Relaxed structures from a DFT study of these cases:
- MoO2Cl2 adsorbed on a full inhibitor layer of 1-hexyne (bound by BuCCH → C6H9* + ½ H2; 5.9 per nm²) on bare Mo(110)
- the reaction MoO2Cl2 → MoO2Cl* + Cl* at a full inhibitor layer of 1-hexyne (bound by BuCCH → C6H9* + ½ H2; 5.9 per nm²) on bare Mo(110)
- the reaction MoO2Cl2 → MoOCl2* + O* at a full inhibitor layer of 1-hexyne (bound by BuCCH → C6H9* + ½ H2; 5.9 per nm²) on bare Mo(110)
- MoO2Cl2 adsorbed on a full inhibitor layer of 1-hexyne (bound by BuCCH → C6H9* + ½ H2; 5.9 per nm²), less one molecule per cell, on bare Mo(110)
- the reaction MoO2Cl2 → MoOCl2* + O* at a full inhibitor layer of 1-hexyne (bound by BuCCH → C6H9* + ½ H2; 5.9 per nm²), less one molecule per cell, on bare Mo(110)
- the reaction MoO2Cl2 → MoO2Cl* + Cl* at a full inhibitor layer of 1-hexyne (bound by BuCCH → C6H9* + ½ H2; 5.9 per nm²), less one molecule per cell, on bare Mo(110)
- the reaction MoO2Cl2 → MoO2Cl2* (between the inhibitors) at a full inhibitor layer of 1-hexyne (bound by BuCCH → C6H9* + ½ H2; 5.9 per nm²), less one molecule per cell, on bare Mo(110)

They can include metastable forms and reference structures, such as a clean host or a free molecule. Learned potentials proposed many of the starting structures, and made any amorphous part.

A slab (C48Cl2H72Mo89O2), relaxed in r2SCAN+rVV10 with the first 44 atoms held:
213
Lattice="12.9631 0 0 -6.1003 11.8623 0 0 0 30" pbc="T T F"
Mo 6.482 0 6
Mo 9.15 0.539 6
Mo 11.819 1.078 6
Mo 1.525 1.618 6
Mo 4.194 2.157 6
Mo 6.863 2.696 6
Mo 9.532 3.235 6
Mo -0.762 3.774 6
Mo 1.906 4.314 6
Mo 4.575 4.853 6
Mo 7.244 5.392 6
Mo -3.05 5.931 6
Mo -0.381 6.47 6
Mo 2.288 7.01 6
Mo 4.957 7.549 6
Mo 7.625 8.088 6
Mo -2.669 8.627 6
Mo 0 9.166 6
Mo 2.669 9.706 6
Mo 5.338 10.245 6
Mo -4.957 10.784 6
Mo -2.288 11.323 6
Mo 0 0 8.223
Mo 2.669 0.539 8.223
Mo 5.338 1.078 8.223
Mo 8.007 1.618 8.223
Mo 10.676 2.157 8.223
Mo 0.381 2.696 8.223
Mo 3.05 3.235 8.223
Mo 5.719 3.774 8.223
Mo 8.388 4.314 8.223
Mo -1.906 4.853 8.223
Mo 0.763 5.392 8.223
Mo 3.431 5.931 8.223
Mo 6.1 6.47 8.223
Mo 8.769 7.01 8.223
Mo -1.525 7.549 8.223
Mo 1.144 8.088 8.223
Mo 3.813 8.627 8.223
Mo 6.482 9.166 8.223
Mo -3.813 9.706 8.223
Mo -1.144 10.245 8.223
Mo 1.525 10.784 8.223
Mo 4.194 11.323 8.223
Mo 6.458 0.014 10.424
Mo 11.816 1.091 10.409
Mo 4.188 2.179 10.436
Mo 9.518 3.238 10.432
Mo 1.9 4.33 10.431
Mo 7.248 5.391 10.379
Mo -0.362 6.451 10.43
Mo 4.972 7.542 10.423
Mo -2.661 8.602 10.418
Mo 2.673 9.713 10.394
Mo -4.951 10.762 10.426
Mo 9.161 0.557 10.539
Mo 1.508 1.599 10.462
Mo 6.856 2.674 10.482
Mo -0.794 3.758 10.494
Mo 4.563 4.864 10.46
Mo -3.033 5.921 10.465
Mo 2.314 7.033 10.489
Mo 7.633 8.095 10.474
Mo 0.033 9.176 10.463
Mo 5.333 10.241 10.545
Mo -2.295 11.33 10.514
Mo 0.007 0.036 12.631
Mo 2.649 0.521 12.62
Mo 3.014 3.183 12.585
Mo 5.787 3.892 12.611
Mo 8.377 4.292 12.623
Mo 0.799 5.398 12.561
Mo 6.133 6.465 12.623
Mo 8.707 6.886 12.613
Mo -1.465 7.572 12.582
Mo 1.158 8.033 12.625
Mo 1.525 10.802 12.613
Mo 7.892 1.64 12.731
Mo 0.405 2.808 12.657
Mo -1.898 5.001 12.684
Mo 3.451 5.815 12.688
Mo 3.832 8.569 12.722
Mo -1.165 10.204 12.653
Mo 4.228 11.38 12.743
Mo 10.615 2.223 12.8
Mo 6.514 9.11 12.781
Mo -3.738 9.6 12.78
Mo 5.252 1.192 12.867
C -0.585 1.671 13.945
C -0.165 11.299 13.932
C 4.566 2.729 14.024
C -3.043 8.113 13.969
C 3.129 10.23 13.952
C 7.519 10.311 13.985
C 9.261 2.901 14.106
C 5.141 7.84 14.055
C 2.186 9.237 14.147
C 4.211 4.065 14.214
C -2.66 6.798 14.236
C -4.481 11.275 14.199
C 6.913 0.356 14.3
C 11.458 0.68 14.275
C 8.078 3.348 14.537
C 6.35 7.482 14.526
H 3.657 5.948 15.106
H 1.003 7.783 15.211
H 1.474 3.585 15.251
H 3.052 0.506 15.377
C 4.01 4.942 15.422
H -2.14 5.086 15.448
C 1.533 8.734 15.41
C 2.042 0.084 15.487
H 1.342 5.318 15.478
H 1.377 0.943 15.638
C -2.598 6.082 15.558
C 11.173 0.251 15.705
C 7.393 0.373 15.739
H 6.886 4.572 15.748
H 7.982 8.071 15.729
H 0.74 9.441 15.688
C 7.346 3.581 15.81
C 7.06 7.487 15.837
H 4.023 11.833 15.794
H 8.049 1.22 15.92
H 6.499 2.888 15.868
H 4.984 5.138 15.885
H 9.335 5.896 15.879
H 5.64 11.188 15.877
H 1.932 11.351 15.85
C 1.584 4.377 16.004
H 7.393 6.466 16.057
H 3.27 7.816 16.297
H 11.006 2.222 16.544
C 3.028 4.431 16.477
H -0.795 6.838 16.482
H -2.176 7.919 16.588
C 2.496 8.541 16.572
H -3.409 10.212 16.598
H -0.464 11.306 16.572
H -0.367 1.51 16.717
H -0.418 4.031 16.745
C -1.877 6.866 16.656
C -4.102 11.054 16.722
C 6.297 0.291 16.8
H 5.659 1.183 16.763
C 11.527 1.282 16.764
H 3.346 3.439 16.822
H 5.9 9.022 16.815
H 3.025 9.487 16.751
H -5.108 10.624 16.809
H 9.004 4.225 17.036
C 6.257 8.006 17.026
C 8.181 3.508 17.089
C 0.595 4.149 17.131
H 8.655 2.526 17.185
H 5.361 7.389 17.165
H 3.099 5.104 17.342
H 0.848 3.246 17.691
H 1.329 7.107 17.662
H 0.599 4.979 17.843
C 1.766 8.098 17.831
H 3.353 0.402 17.862
C 2.34 0 17.966
H 1.68 0.873 18.016
C -2.216 6.328 18.042
H 0.919 8.771 18.01
H -1.951 5.266 18.101
H 8.006 8.583 18.129
C 6.891 0.122 18.195
H 10.084 0.619 18.213
C 11.165 0.802 18.164
H 6.872 4.785 18.214
H 9.66 6.379 18.17
H 1.421 11.086 18.203
C 7.33 3.794 18.318
C 7.099 7.991 18.297
H 5.542 11.692 18.342
H 7.564 0.96 18.406
H 6.493 3.086 18.355
H 7.44 6.966 18.486
H 3.477 7.343 18.916
H 11.152 2.772 19.072
C 2.665 8.06 19.054
H -1.736 8.159 19.097
H -0.922 11.033 19.121
H -0.454 6.945 19.154
C -1.535 7.087 19.172
H 3.119 9.039 19.236
H -3.257 10.177 19.242
C 5.841 0.023 19.291
H 5.217 0.921 19.325
C 11.58 1.782 19.253
H -0.297 1.895 19.288
H 5.961 9.51 19.348
C -3.877 11.078 19.262
H -4.908 10.763 19.436
C 6.362 8.508 19.524
C 8.126 3.724 19.613
H 8.945 4.448 19.609
H 8.568 2.733 19.746
O 2.424 2.654 19.756
H 5.523 7.86 19.782
H 2.114 7.765 19.948
H -1.891 6.747 20.147
H -3.564 11.683 20.114
H 11.248 1.452 20.239
Cl 4.653 4.973 20.247
O 1.404 5.173 20.265
H 0.2 11.76 20.273
H 7.023 8.56 20.391
H 7.498 3.929 20.481
Mo 2.613 4.064 20.667
Cl 2.519 3.576 22.875

A slab (C48Cl2H72Mo89O2), relaxed in r2SCAN+rVV10 with the first 44 atoms held:
213
Lattice="12.9631 0 0 -6.1003 11.8623 0 0 0 30" pbc="T T F"
Mo 6.482 0 6
Mo 9.15 0.539 6
Mo 11.819 1.078 6
Mo 1.525 1.618 6
Mo 4.194 2.157 6
Mo 6.863 2.696 6
Mo 9.532 3.235 6
Mo -0.762 3.774 6
Mo 1.906 4.314 6
Mo 4.575 4.853 6
Mo 7.244 5.392 6
Mo -3.05 5.931 6
Mo -0.381 6.47 6
Mo 2.288 7.01 6
Mo 4.957 7.549 6
Mo 7.625 8.088 6
Mo -2.669 8.627 6
Mo 0 9.166 6
Mo 2.669 9.706 6
Mo 5.338 10.245 6
Mo -4.957 10.784 6
Mo -2.288 11.323 6
Mo 0 0 8.223
Mo 2.669 0.539 8.223
Mo 5.338 1.078 8.223
Mo 8.007 1.618 8.223
Mo 10.676 2.157 8.223
Mo 0.381 2.696 8.223
Mo 3.05 3.235 8.223
Mo 5.719 3.774 8.223
Mo 8.388 4.314 8.223
Mo -1.906 4.853 8.223
Mo 0.763 5.392 8.223
Mo 3.431 5.931 8.223
Mo 6.1 6.47 8.223
Mo 8.769 7.01 8.223
Mo -1.525 7.549 8.223
Mo 1.144 8.088 8.223
Mo 3.813 8.627 8.223
Mo 6.482 9.166 8.223
Mo -3.813 9.706 8.223
Mo -1.144 10.245 8.223
Mo 1.525 10.784 8.223
Mo 4.194 11.323 8.223
Mo 6.46 0.012 10.423
Mo 11.814 1.091 10.412
Mo 4.191 2.176 10.427
Mo 9.521 3.239 10.431
Mo 1.9 4.33 10.427
Mo 7.249 5.391 10.379
Mo -0.362 6.454 10.428
Mo 4.971 7.541 10.427
Mo -2.662 8.605 10.416
Mo 2.675 9.714 10.397
Mo -4.954 10.764 10.427
Mo 9.161 0.556 10.542
Mo 1.504 1.596 10.462
Mo 6.857 2.674 10.476
Mo -0.793 3.757 10.497
Mo 4.566 4.864 10.461
Mo -3.031 5.924 10.461
Mo 2.316 7.033 10.491
Mo 7.63 8.096 10.474
Mo 0.033 9.177 10.464
Mo -2.295 11.33 10.514
Mo 5.332 10.241 10.553
Mo -0.001 0.043 12.639
Mo 2.644 0.522 12.627
Mo 3.016 3.173 12.561
Mo 5.794 3.894 12.613
Mo 8.384 4.298 12.611
Mo 0.799 5.405 12.555
Mo 6.131 6.466 12.631
Mo 8.708 6.887 12.608
Mo -1.461 7.574 12.577
Mo 1.158 8.033 12.63
Mo 1.524 10.8 12.616
Mo 7.891 1.643 12.727
Mo 0.408 2.822 12.665
Mo -1.891 5.006 12.694
Mo 3.443 5.813 12.698
Mo 3.823 8.571 12.728
Mo -1.163 10.208 12.661
Mo 10.608 2.231 12.81
Mo 6.505 9.101 12.786
Mo -3.741 9.6 12.771
Mo 4.227 11.387 12.758
Mo 5.258 1.18 12.851
C -0.58 1.685 13.945
C -0.16 11.301 13.946
C 4.562 2.707 13.996
C -3.041 8.114 13.954
C 3.127 10.231 13.959
C 7.516 10.303 13.977
C 9.239 2.911 14.111
C 5.122 7.827 14.064
C 4.227 4.047 14.189
C -2.661 6.799 14.231
C 2.182 9.24 14.164
C -4.487 11.275 14.186
C 6.917 0.362 14.304
C 11.461 0.699 14.287
C 8.045 3.355 14.519
C 6.322 7.462 14.549
H 3.428 5.835 15.093
H 2.841 0.778 15.327
H 1 7.821 15.278
H 1.999 3.643 15.441
C 3.796 4.827 15.397
C 1.51 8.787 15.439
C 2.053 0.025 15.494
H -2.09 5.144 15.504
H 6.74 4.554 15.641
C -2.623 6.107 15.567
H 0.699 9.496 15.648
C 11.205 0.319 15.736
C 7.434 0.398 15.731
H 8.01 7.927 15.728
H 6.442 2.856 15.802
C 7.252 3.593 15.756
H 9.308 5.856 15.832
H 2.005 11.398 15.818
H 4.109 11.746 15.831
H 1.196 0.576 15.899
H 8.071 1.264 15.893
C 7.02 7.476 15.865
H 5.807 11.372 15.982
H 4.647 5.045 16.055
H -2.646 10.373 16.063
C 2.672 4.128 16.163
H 7.218 6.437 16.163
H 1.459 5.87 16.344
H 10.778 2.325 16.389
H 3.144 7.866 16.515
H -4.303 10.046 16.547
C -3.547 10.838 16.479
H -0.935 7.028 16.563
H -2.406 7.988 16.577
C 2.433 8.688 16.648
C 11.372 1.465 16.725
H -0.548 1.801 16.728
C -2.023 6.966 16.682
H 6.067 9.216 16.704
H 3.039 9.602 16.703
H -0.323 11.242 16.656
C 6.385 0.275 16.836
H 5.686 1.121 16.806
H 3.101 3.329 16.779
H 8.822 4.344 17.043
C 1.871 5.1 17.01
C 6.275 8.18 16.997
C 8.025 3.597 17.075
H -0.004 4.025 17.074
H 8.526 2.637 17.23
H 5.304 7.697 17.152
H 2.539 5.629 17.7
H 3.588 0.33 17.794
C 0.739 4.428 17.768
H 1.158 7.529 17.936
C 1.64 8.511 17.937
C -3.268 11.403 17.867
H 0.825 9.244 17.957
H 9.885 0.779 18.11
H 1.21 0.982 18.084
C 10.945 1.056 18.129
H 6.599 4.863 18.061
C -2.384 6.43 18.062
H 9.487 6.383 18.137
H 8.045 8.625 18.14
H 1.755 11.295 18.145
C 7.058 0.181 18.204
H 6.275 3.156 18.241
C 7.085 3.896 18.234
H -2.027 5.399 18.162
C 7.07 8.145 18.297
H 11.487 0.148 18.42
H 7.557 1.129 18.426
H 1.113 3.598 18.373
H 0.238 5.123 18.443
H -2.821 10.614 18.479
H -5.312 11.194 18.547
C 1.588 0.076 18.564
H 7.283 7.101 18.557
H 10.677 3.073 18.876
H -2.201 8.312 19.116
C 11.179 2.146 19.165
O 4.64 5.848 19.213
C -1.838 7.283 19.197
H -0.747 7.317 19.184
H 3.299 7.914 19.179
C 2.502 8.658 19.18
H 2.973 9.644 19.218
H 6.022 9.82 19.201
H -0.47 10.729 19.173
H -0.72 2.366 19.27
C 0.02 11.69 19.347
H 5.338 0.58 19.467
C 6.343 8.808 19.459
H 1.791 0.325 19.607
C 7.779 3.911 19.588
H 8.581 4.653 19.612
Cl 3.638 2.796 19.749
H 5.452 8.24 19.728
H 8.226 2.939 19.814
H 10.8 1.855 20.147
H 1.917 8.523 20.092
H -2.146 6.897 20.171
H 6.981 8.874 20.343
H 0.563 11.621 20.292
H 7.083 4.151 20.394
Mo 3.76 4.979 20.371
O 2.204 5.616 20.501
Cl 4.812 5.079 22.372

A slab (C48H72Mo88), relaxed in r2SCAN+rVV10 with the first 44 atoms held:
208
Lattice="12.9631 0 0 -6.1003 11.8623 0 0 0 27.5" pbc="T T F"
Mo 6.482 0 6
Mo 9.15 0.539 6
Mo 11.819 1.078 6
Mo 1.525 1.618 6
Mo 4.194 2.157 6
Mo 6.863 2.696 6
Mo 9.532 3.235 6
Mo -0.762 3.774 6
Mo 1.906 4.314 6
Mo 4.575 4.853 6
Mo 7.244 5.392 6
Mo -3.05 5.931 6
Mo -0.381 6.47 6
Mo 2.288 7.01 6
Mo 4.957 7.549 6
Mo 7.625 8.088 6
Mo -2.669 8.627 6
Mo 0 9.166 6
Mo 2.669 9.706 6
Mo 5.338 10.245 6
Mo -4.957 10.784 6
Mo -2.288 11.323 6
Mo 0 0 8.223
Mo 2.669 0.539 8.223
Mo 5.338 1.078 8.223
Mo 8.007 1.618 8.223
Mo 10.676 2.157 8.223
Mo 0.381 2.696 8.223
Mo 3.05 3.235 8.223
Mo 5.719 3.774 8.223
Mo 8.388 4.314 8.223
Mo -1.906 4.853 8.223
Mo 0.763 5.392 8.223
Mo 3.431 5.931 8.223
Mo 6.1 6.47 8.223
Mo 8.769 7.01 8.223
Mo -1.525 7.549 8.223
Mo 1.144 8.088 8.223
Mo 3.813 8.627 8.223
Mo 6.482 9.166 8.223
Mo -3.813 9.706 8.223
Mo -1.144 10.245 8.223
Mo 1.525 10.784 8.223
Mo 4.194 11.323 8.223
Mo 6.461 0.011 10.426
Mo 11.813 1.091 10.413
Mo 4.191 2.174 10.426
Mo 9.52 3.239 10.433
Mo 1.899 4.329 10.427
Mo 7.249 5.39 10.379
Mo -0.362 6.455 10.426
Mo 4.972 7.541 10.425
Mo -2.662 8.605 10.418
Mo 2.677 9.713 10.399
Mo -4.953 10.764 10.428
Mo 9.161 0.555 10.544
Mo 1.503 1.597 10.463
Mo 6.858 2.672 10.475
Mo -0.794 3.758 10.496
Mo 4.564 4.862 10.459
Mo -3.032 5.924 10.462
Mo 2.316 7.033 10.49
Mo 7.631 8.096 10.472
Mo 0.035 9.178 10.463
Mo -2.295 11.329 10.513
Mo 5.332 10.242 10.553
Mo -0.001 0.045 12.64
Mo 2.644 0.522 12.624
Mo 3.011 3.174 12.567
Mo 5.788 3.892 12.608
Mo 8.383 4.298 12.611
Mo 0.8 5.406 12.553
Mo 6.129 6.462 12.62
Mo 8.709 6.887 12.612
Mo -1.456 7.577 12.576
Mo 1.163 8.031 12.627
Mo 1.527 10.794 12.623
Mo 7.889 1.642 12.728
Mo 0.405 2.824 12.667
Mo -1.891 5.004 12.687
Mo 3.442 5.81 12.693
Mo 3.831 8.566 12.733
Mo -1.159 10.207 12.663
Mo 10.603 2.232 12.818
Mo 6.51 9.101 12.785
Mo -3.736 9.599 12.775
Mo 4.23 11.383 12.756
Mo 5.256 1.179 12.852
C -0.581 1.686 13.948
C 4.558 2.706 13.995
C -3.036 8.11 13.96
C 3.131 10.226 13.96
C 7.519 10.306 13.975
C -0.157 11.3 13.951
C 9.231 2.913 14.12
C 5.139 7.824 14.068
C 4.22 4.049 14.188
C -2.652 6.793 14.225
C 2.189 9.231 14.17
C -4.484 11.279 14.185
C 6.922 0.361 14.306
C 11.462 0.697 14.288
C 8.034 3.364 14.516
C 6.353 7.462 14.524
H 3.396 5.796 15.147
H 1.06 7.8 15.322
H 2.875 0.729 15.352
C 3.834 4.811 15.423
C 2.043 0.023 15.502
H -1.938 5.176 15.471
C 1.562 8.772 15.467
H 2.04 3.645 15.612
H 6.677 4.549 15.583
C -2.545 6.093 15.555
C 11.211 0.314 15.737
C 7.434 0.402 15.737
C 7.204 3.601 15.73
H 8.051 7.966 15.666
H 0.754 9.474 15.71
H 6.407 2.848 15.757
H 9.417 5.758 15.84
C 7.097 7.445 15.814
H 2.006 11.404 15.834
H 4.134 11.701 15.827
H 1.203 0.623 15.87
H 8.068 1.272 15.898
H 4.721 5.066 16.019
H 7.374 6.407 16.036
H 5.847 11.4 15.995
H -2.781 10.282 16.114
C 2.813 4.061 16.273
H 10.686 2.301 16.372
H 3.26 7.87 16.445
H -0.934 7.217 16.459
C -3.646 10.823 16.513
H -2.521 7.943 16.637
C 2.538 8.673 16.634
H -4.461 10.093 16.59
C 11.318 1.474 16.719
H -0.62 1.861 16.725
C -1.986 6.985 16.664
H 3.127 9.597 16.685
H -0.328 11.25 16.66
C 6.372 0.291 16.83
H 5.668 1.131 16.767
H 3.308 3.206 16.751
H 1.659 5.778 16.765
H 6.084 9.069 16.81
C 6.371 8.031 17.02
C 7.916 3.644 17.08
H 8.682 4.425 17.079
H 5.436 7.484 17.192
H 8.45 2.708 17.266
C 2.163 4.967 17.304
H 0.367 3.797 17.575
H 3.547 0.299 17.788
H 2.935 5.442 17.921
H 1.259 7.501 17.9
C -3.33 11.396 17.889
H 6.388 4.851 17.991
C -2.141 6.35 18.04
C 1.813 8.442 17.952
H 9.858 0.718 18.095
H 1.129 0.959 18.057
C 10.901 1.055 18.123
H -1.592 5.402 18.074
H 8.166 8.541 18.089
H 1.057 9.225 18.087
C 7.016 0.237 18.212
H 6.147 3.128 18.19
C 6.915 3.911 18.201
C 1.158 4.242 18.184
H 9.766 6.097 18.186
H 1.669 11.303 18.217
C 7.25 7.965 18.266
H 11.491 0.183 18.431
H 7.567 1.165 18.39
H 7.576 6.928 18.416
H -2.894 10.606 18.51
C 1.558 0.117 18.603
H 1.636 3.435 18.747
H -5.325 11.223 18.71
H 10.499 3.058 18.848
H 0.689 4.917 18.904
H 3.485 7.613 19.047
H -0.625 7.496 19.096
C 2.753 8.418 19.147
C 11.056 2.167 19.151
C -1.688 7.259 19.174
H -2.238 8.205 19.154
H 3.309 9.356 19.227
H -0.6 10.928 19.23
H -0.859 2.456 19.259
C 6.034 0.011 19.351
H 5.285 0.807 19.393
H 6.168 9.476 19.388
C 6.562 8.466 19.527
H 1.815 0.472 19.604
C 7.559 3.98 19.578
H 8.319 4.766 19.618
H 8.053 3.038 19.829
H 5.722 7.823 19.799
H 10.69 1.862 20.134
H -1.857 6.796 20.149
H 2.213 8.266 20.084
H 0.447 11.848 20.315
H 6.822 4.189 20.355
H 7.252 8.489 20.374

A slab (C48Cl2H72Mo89O2), relaxed in r2SCAN+rVV10 with the first 44 atoms held:
213
Lattice="12.9631 0 0 -6.1003 11.8623 0 0 0 30" pbc="T T F"
Mo 6.482 0 6
Mo 9.15 0.539 6
Mo 11.819 1.078 6
Mo 1.525 1.618 6
Mo 4.194 2.157 6
Mo 6.863 2.696 6
Mo 9.532 3.235 6
Mo -0.762 3.774 6
Mo 1.906 4.314 6
Mo 4.575 4.853 6
Mo 7.244 5.392 6
Mo -3.05 5.931 6
Mo -0.381 6.47 6
Mo 2.288 7.01 6
Mo 4.957 7.549 6
Mo 7.625 8.088 6
Mo -2.669 8.627 6
Mo 0 9.166 6
Mo 2.669 9.706 6
Mo 5.338 10.245 6
Mo -4.957 10.784 6
Mo -2.288 11.323 6
Mo 0 0 8.223
Mo 2.669 0.539 8.223
Mo 5.338 1.078 8.223
Mo 8.007 1.618 8.223
Mo 10.676 2.157 8.223
Mo 0.381 2.696 8.223
Mo 3.05 3.235 8.223
Mo 5.719 3.774 8.223
Mo 8.388 4.314 8.223
Mo -1.906 4.853 8.223
Mo 0.763 5.392 8.223
Mo 3.431 5.931 8.223
Mo 6.1 6.47 8.223
Mo 8.769 7.01 8.223
Mo -1.525 7.549 8.223
Mo 1.144 8.088 8.223
Mo 3.813 8.627 8.223
Mo 6.482 9.166 8.223
Mo -3.813 9.706 8.223
Mo -1.144 10.245 8.223
Mo 1.525 10.784 8.223
Mo 4.194 11.323 8.223
Mo 6.447 0.007 10.419
Mo 11.81 1.099 10.448
Mo 1.514 1.601 10.447
Mo 9.539 3.247 10.45
Mo 1.902 4.317 10.434
Mo 7.274 5.395 10.4
Mo -3.039 5.958 10.436
Mo -0.361 6.434 10.404
Mo 4.976 7.545 10.415
Mo -2.663 8.611 10.367
Mo 2.659 9.705 10.389
Mo -4.988 10.799 10.397
Mo 9.149 0.557 10.532
Mo 4.19 2.177 10.45
Mo 6.857 2.682 10.484
Mo -0.776 3.738 10.517
Mo 4.575 4.866 10.465
Mo 2.308 7.032 10.469
Mo 7.638 8.098 10.486
Mo 0.004 9.157 10.48
Mo 5.324 10.246 10.545
Mo -2.3 11.328 10.515
Mo 2.599 0.542 12.628
Mo 3.052 3.172 12.56
Mo 8.454 4.36 12.605
Mo 0.853 5.426 12.557
Mo 6.179 6.484 12.616
Mo 8.802 7.008 12.646
Mo -1.511 7.519 12.605
Mo 1.141 8.008 12.617
Mo -3.855 9.726 12.638
Mo 1.477 10.775 12.601
Mo -0.023 0.064 12.711
Mo 7.853 1.621 12.7
Mo 0.399 2.742 12.708
Mo 5.836 3.899 12.657
Mo 3.534 5.806 12.657
Mo 3.829 8.534 12.717
Mo -1.234 10.16 12.702
Mo 4.186 11.352 12.717
Mo -1.882 4.939 12.76
Mo 6.488 9.114 12.785
Mo 5.221 1.174 12.858
Mo 10.558 2.186 12.891
C 3.081 10.194 13.907
C -0.203 11.279 13.934
C 4.565 2.708 14.01
C -2.798 8.645 13.965
C 7.514 10.302 14.007
C 9.104 2.829 14.095
C 5.149 7.809 14.068
C 2.168 9.189 14.145
C -0.785 1.702 14.232
C 4.203 4.029 14.247
O 0.794 4.271 14.199
C -4.448 11.217 14.241
C 6.884 0.334 14.28
C 11.399 0.521 14.321
C 7.936 3.386 14.449
C 6.372 7.448 14.514
C -2.014 7.792 14.637
O -1.806 4.855 14.654
Mo -0.607 3.467 15.181
H 1.02 7.733 15.234
C 1.533 8.694 15.421
H 2.694 0.748 15.513
C 3.842 4.77 15.522
H 2.783 5.054 15.46
C -3.734 11.563 15.534
H 6.572 4.548 15.573
H 4.41 5.708 15.574
H -2.819 10.959 15.558
H 4.158 11.084 15.599
C 7.382 0.404 15.713
C 7.202 3.664 15.716
H 7.969 8.177 15.684
H 0.733 9.398 15.684
C 5.032 11.726 15.682
C 7.145 7.46 15.791
H 5.875 11.04 15.835
H 8.02 1.274 15.863
H 6.511 2.841 15.914
H 7.629 6.484 15.921
H 1.941 11.401 15.859
C -1.815 7.333 16.02
H -0.829 6.87 16.128
H -2.5 6.486 16.162
H 3.245 7.778 16.37
H 5.59 1.199 16.635
Cl 1.116 2.615 16.573
C 2.486 8.534 16.6
H -0.421 11.318 16.642
H 3.583 3.006 16.725
H 8.816 4.712 16.687
H 3.028 9.476 16.741
H 0.666 0.08 16.791
C 6.285 0.362 16.774
H 10.133 1.435 16.764
C 4.031 3.996 16.828
H -4.873 10.275 16.821
C -4.539 11.32 16.802
C 10.977 0.749 16.9
C 8.132 3.885 16.905
H 5.822 8.76 16.896
H 8.785 3.016 17.03
H 5.09 3.849 17.029
C 6.332 7.799 17.038
H -3.036 8.818 16.997
H -1.318 9.174 17.042
H 11.861 1.371 17.052
C -2.049 8.36 17.124
H 5.543 7.048 17.17
Cl -1.486 4.109 17.339
H 2.339 4.913 17.773
H 1.314 7.162 17.771
H 2.839 0.773 17.906
C 1.73 8.171 17.873
C 3.397 4.739 17.994
H 0.87 8.845 17.979
H 3.782 11.132 18.017
C -3.715 11.646 18.039
H 6.731 5.026 18.081
H 3.866 5.727 18.084
H -2.883 10.939 18.116
C 6.88 0.399 18.177
H 7.601 1.223 18.234
C 7.381 4.151 18.203
H 7.914 8.679 18.194
C 4.663 11.77 18.153
H 7.837 6.939 18.306
C 7.215 7.84 18.279
H 5.517 11.09 18.269
H 1.361 11.346 18.346
H 6.711 3.31 18.414
H -2.711 6.908 18.549
C -1.946 7.689 18.49
H -0.99 7.16 18.555
H 3.47 7.618 19.046
H 5.256 1.477 19.124
C 2.59 8.258 19.125
H 3.029 3.015 19.246
H 9.008 5.185 19.205
H 0.79 0.553 19.274
C 5.834 0.561 19.27
H 9.7 1.368 19.343
C 3.522 3.989 19.312
H 2.944 9.28 19.286
C -4.54 11.641 19.317
H -0.974 11.592 19.265
C 10.598 0.75 19.409
C 8.315 4.36 19.387
H 11.445 1.427 19.541
H -5.043 10.681 19.466
H 8.927 3.473 19.565
H 4.57 3.819 19.574
C 6.429 7.956 19.575
H 5.787 8.841 19.571
H -3.052 9.159 19.648
H -1.306 9.409 19.645
H 5.786 7.083 19.72
C -2.088 8.645 19.663
H 2.033 7.952 20.013
H 3.058 4.541 20.131
H -3.919 11.831 20.196
H 10.513 0.129 20.303
H 6.293 0.606 20.26
H 7.758 4.579 20.3
H 7.093 8.026 20.439
H -2.008 8.116 20.614
